Relaxed structures: F-43m CdTe(110) on I-42d CuInS2(110)

3 cells of CdTe(110) on 2 of CuInS2(110), with [1-1-2] along [1-10]; the film is strained by −1.8% and −2.8% in the plane and +2.5% along its normal. The learned potential PET-MAD placed the film on the substrate, for up to three pairs of terminations. DFT then relaxed up to 6 Å on each side of the interface, with the rest of the substrate held and the rest of the film rigid, and the same atoms of each slab alone.

The strained slab of F-43m CdTe(110) alone (30 Cd and 30 Te atoms), relaxed in r2SCAN+rVV10:
60
Lattice="4.4591 6.3681 0 -9.0945 6.3681 0 0 0 35.84" pbc="T T F"
Te -3.654 4.147 7.056
Te 0.863 4.148 7.056
Te -3.714 10.516 7.059
Cd -5.914 5.493 7.892
Cd -1.395 5.495 7.893
Cd 3.123 5.494 7.893
Cd -3.643 2.876 9.551
Cd 0.878 2.877 9.551
Cd -3.7 9.243 9.552
Te -1.379 1.198 9.71
Te -5.955 7.564 9.71
Te -1.439 7.564 9.71
Te -3.663 4.314 12.01
Te 0.855 4.314 12.01
Cd -5.923 5.969 12.01
Cd -1.406 5.969 12.01
Cd 3.112 5.969 12.01
Te -3.722 10.682 12.01
Te -1.375 1.129 14.374
Cd -3.635 2.785 14.374
Cd 0.883 2.785 14.374
Te -5.951 7.498 14.374
Te -1.433 7.498 14.374
Cd -3.694 9.153 14.374
Te -3.663 4.314 16.738
Te 0.855 4.314 16.738
Cd -5.923 5.969 16.739
Cd -1.406 5.969 16.739
Cd 3.112 5.969 16.739
Te -3.722 10.682 16.738
Te -1.375 1.129 19.103
Cd -3.635 2.785 19.103
Cd 0.883 2.785 19.103
Te -5.951 7.498 19.103
Te -1.433 7.498 19.103
Cd -3.694 9.153 19.103
Te -3.663 4.314 21.467
Te 0.855 4.314 21.467
Cd -5.923 5.969 21.467
Cd -1.406 5.969 21.467
Cd 3.112 5.969 21.467
Te -3.722 10.682 21.467
Te -1.375 1.129 23.831
Cd -3.635 2.785 23.832
Cd 0.883 2.785 23.832
Te -5.951 7.498 23.831
Te -1.433 7.498 23.831
Cd -3.694 9.153 23.832
Te -3.664 4.377 26.128
Te 0.853 4.377 26.128
Te -3.723 10.745 26.128
Cd -5.927 6.053 26.286
Cd -1.409 6.053 26.286
Cd 3.109 6.053 26.286
Cd 0.898 2.308 27.948
Cd -3.679 8.676 27.948
Cd 0.839 8.676 27.948
Te -1.362 0.958 28.784
Te -5.939 7.326 28.784
Te -1.421 7.326 28.784
